Relaxed structures: P-421m BaSe3(100) on R-3c Al2O3(0001)

2 cells of BaSe3(100) on 3 of Al2O3(0001), with [001] along [10-10]; the film is strained by −2.5% and −2.7% in the plane and +2.8% along its normal. The learned potential PET-MAD placed the film on the substrate, for up to three pairs of terminations. DFT then relaxed up to 6 Å on each side of the interface, with the rest of the substrate held and the rest of the film rigid, and the same atoms of each slab alone.

The interface (48 Al, 14 Ba, 72 O and 42 Se atoms), relaxed in r2SCAN+rVV10:
176
Lattice="0 8.2256 0 -7.1236 -4.1128 0 0 0 57.6" pbc="T T F"
Al -2.374 -1.37 7.135
Al -4.748 2.742 7.135
Al 0.001 2.742 7.135
O -6.32 -2.845 7.328
O -4.053 -1.332 7.327
O -6.249 0.062 7.328
O -1.5 0.062 7.328
O -3.945 1.268 7.328
O -6.427 2.781 7.327
O -1.678 2.781 7.327
O -3.874 4.175 7.328
O -1.571 5.381 7.328
Al -2.374 1.37 8.21
Al -4.749 5.483 8.21
Al 0 5.483 8.21
Al -4.749 0 8.474
Al 0 0 8.474
Al -2.374 4.112 8.474
O -5.489 -1.463 9.474
O -3.112 0.089 9.474
O -5.646 1.371 9.475
O -0.896 1.371 9.475
O -3.115 2.649 9.474
O -5.486 4.202 9.474
O -0.737 4.202 9.474
O -3.271 5.484 9.475
O -0.74 6.762 9.474
Al -4.749 2.741 10.349
Al 0 2.741 10.349
Al -2.374 6.854 10.349
Al -4.749 -2.742 10.806
Al -2.375 1.371 10.806
Al 0 5.484 10.806
O -6.396 -2.631 11.652
O -3.829 -1.371 11.652
O -6.396 -0.111 11.652
O -1.647 -0.111 11.652
O -4.022 1.482 11.652
O -6.203 2.742 11.652
O -1.454 2.742 11.652
O -4.022 4.001 11.652
O -1.647 5.595 11.652
Al -4.749 0 12.49
Al 0 0 12.49
Al -2.374 4.113 12.49
Al -2.374 -1.371 12.972
Al -4.749 2.742 12.972
Al 0 2.742 12.972
O -5.476 -1.259 13.81
O -3.295 0 13.81
O -5.476 1.26 13.81
O -0.727 1.259 13.81
O -3.102 2.853 13.81
O -5.669 4.113 13.81
O -0.92 4.113 13.81
O -3.102 5.372 13.81
O -0.727 6.966 13.81
Al -4.749 -2.742 14.648
Al -2.374 1.371 14.648
Al 0 5.484 14.648
Al -4.749 0 15.131
Al 0 0 15.131
Al -2.374 4.113 15.131
O -6.203 -2.742 15.969
O -4.022 -1.482 15.969
O -6.396 0.111 15.969
O -1.647 0.111 15.969
O -3.829 1.371 15.969
O -6.396 2.63 15.969
O -1.647 2.631 15.969
O -4.022 4.224 15.969
O -1.454 5.484 15.969
Al -2.374 -1.371 16.807
Al -4.749 2.742 16.807
Al 0 2.742 16.807
Al -4.749 -2.742 17.29
Al -2.374 1.371 17.29
Al 0 5.484 17.29
O -5.669 -1.371 18.128
O -3.102 -0.111 18.128
O -5.476 1.482 18.128
O -0.727 1.482 18.128
O -3.295 2.742 18.128
O -5.476 4.001 18.128
O -0.727 4.001 18.128
O -3.102 5.595 18.128
O -0.92 6.855 18.128
Al -4.771 -0.028 19.013
Al -0.018 0.025 18.975
Al -2.34 4.115 18.984
Al -4.738 2.746 19.308
Al -2.375 -1.37 19.474
Al -0.007 2.737 19.479
O -6.37 -2.854 20.293
O -4.031 -1.262 20.336
O -6.205 -0.012 20.307
O -1.448 0.01 20.268
O -1.667 2.834 20.287
O -1.661 5.361 20.288
O -4.027 1.377 20.391
O -6.261 2.803 20.364
O -3.917 4.063 20.377
Al -4.779 -2.705 21.356
Al -2.344 1.358 21.368
Al -0.005 5.428 21.358
Al -0.005 0.02 21.582
Al -2.354 4.119 21.593
Al -4.766 -0.062 21.702
Al -4.767 2.686 21.807
O -0.702 6.81 22.33
O -0.857 1.324 22.42
O -5.516 4.161 22.444
O -0.798 4.185 22.433
O -3.144 0.046 22.475
O -5.608 1.313 22.45
O -3.134 2.728 22.465
O -3.235 5.456 22.501
O -5.523 -1.45 22.57
Al -0.088 2.741 23.038
Al -2.274 6.857 22.984
Ba -4.231 4.216 24.719
Se -1.218 2.477 25.189
Se -1.759 6.318 25.315
Se -0.113 7.887 26.271
Se -6.994 -0.288 26.606
Ba -3.423 0.344 26.846
Se -5.572 -1.902 27.607
Se -5.654 2.612 27.594
Se -2.058 2.445 28.801
Se -2.006 6.508 28.873
Ba -6.933 -3.714 30.215
Ba -6.938 0.379 30.199
Se -3.337 1.031 30.24
Se -3.396 5.136 30.207
Se -4.736 -1.724 31.62
Se -4.736 2.389 31.62
Se -1.173 2.47 32.505
Se -1.173 6.582 32.505
Se -6.939 -0.303 33.939
Ba -3.38 0.37 33.941
Se -6.939 3.81 33.939
Ba -3.38 4.483 33.941
Se -5.585 -1.633 35.378
Se -5.585 2.48 35.378
Se -2.024 2.402 36.264
Se -2.024 6.515 36.264
Ba -6.942 -3.725 37.699
Ba -6.942 0.388 37.699
Se -3.385 1.058 37.693
Se -3.385 5.171 37.693
Se -4.736 -1.724 39.134
Se -4.736 2.389 39.134
Se -1.173 2.47 40.019
Se -1.173 6.582 40.019
Se -6.939 -0.303 41.453
Ba -3.38 0.37 41.455
Se -6.939 3.81 41.453
Ba -3.38 4.483 41.455
Se -5.585 -1.633 42.892
Se -5.585 2.48 42.892
Se -2.024 2.402 43.778
Se -2.024 6.515 43.778
Ba -6.985 -3.725 45.23
Ba -6.985 0.388 45.23
Se -3.406 1.065 45.173
Se -3.406 5.177 45.173
Se -4.78 -1.718 46.601
Se -4.78 2.394 46.601
Se -1.069 2.477 47.665
Se -1.069 6.589 47.665
Ba -3.44 0.359 48.75
Ba -3.44 4.472 48.75
Se -6.775 -0.311 49.135
Se -6.775 3.801 49.135
Se -5.387 -1.67 50.467
Se -5.387 2.443 50.467

The strained slab of P-421m BaSe3(100) alone (14 Ba and 42 Se atoms), relaxed in r2SCAN+rVV10:
56
Lattice="0 8.2256 0 -7.1236 -4.1128 0 0 0 40.32" pbc="T T F"
Se -1.365 2.431 7.414
Se -1.365 6.543 7.414
Se -0.007 3.817 8.755
Se -0.007 7.93 8.755
Ba -3.34 0.346 9.11
Ba -3.34 4.459 9.11
Se -5.714 -1.642 10.207
Se -5.714 2.471 10.207
Se -2.023 2.384 11.268
Se -2.023 6.497 11.268
Ba -6.912 -3.728 12.613
Ba -6.912 0.385 12.613
Se -3.379 1.034 12.692
Se -3.379 5.147 12.692
Se -4.744 -1.723 14.082
Se -4.744 2.39 14.082
Se -1.181 2.47 14.966
Se -1.181 6.583 14.966
Se -6.947 -0.302 16.4
Ba -3.388 0.37 16.402
Se -6.947 3.81 16.4
Ba -3.388 4.483 16.402
Se -5.593 -1.633 17.84
Se -5.593 2.48 17.84
Se -2.032 2.402 18.725
Se -2.032 6.515 18.725
Ba -6.95 -3.725 20.16
Ba -6.95 0.388 20.16
Se -3.392 1.059 20.154
Se -3.392 5.172 20.154
Se -4.744 -1.723 21.596
Se -4.744 2.39 21.596
Se -1.181 2.47 22.48
Se -1.181 6.583 22.48
Se -6.947 -0.302 23.914
Ba -3.388 0.37 23.916
Se -6.947 3.81 23.914
Ba -3.388 4.483 23.916
Se -5.593 -1.633 25.354
Se -5.593 2.48 25.354
Se -2.032 2.402 26.239
Se -2.032 6.515 26.239
Se -3.413 1.065 27.634
Se -3.413 5.178 27.634
Ba -6.992 -3.724 27.691
Ba -6.992 0.388 27.691
Se -4.787 -1.718 29.062
Se -4.787 2.395 29.062
Se -1.077 2.477 30.126
Se -1.077 6.59 30.126
Ba -3.448 0.36 31.212
Ba -3.448 4.472 31.212
Se -6.783 -0.311 31.596
Se -6.783 3.802 31.596
Se -5.395 -1.67 32.928
Se -5.395 2.443 32.928
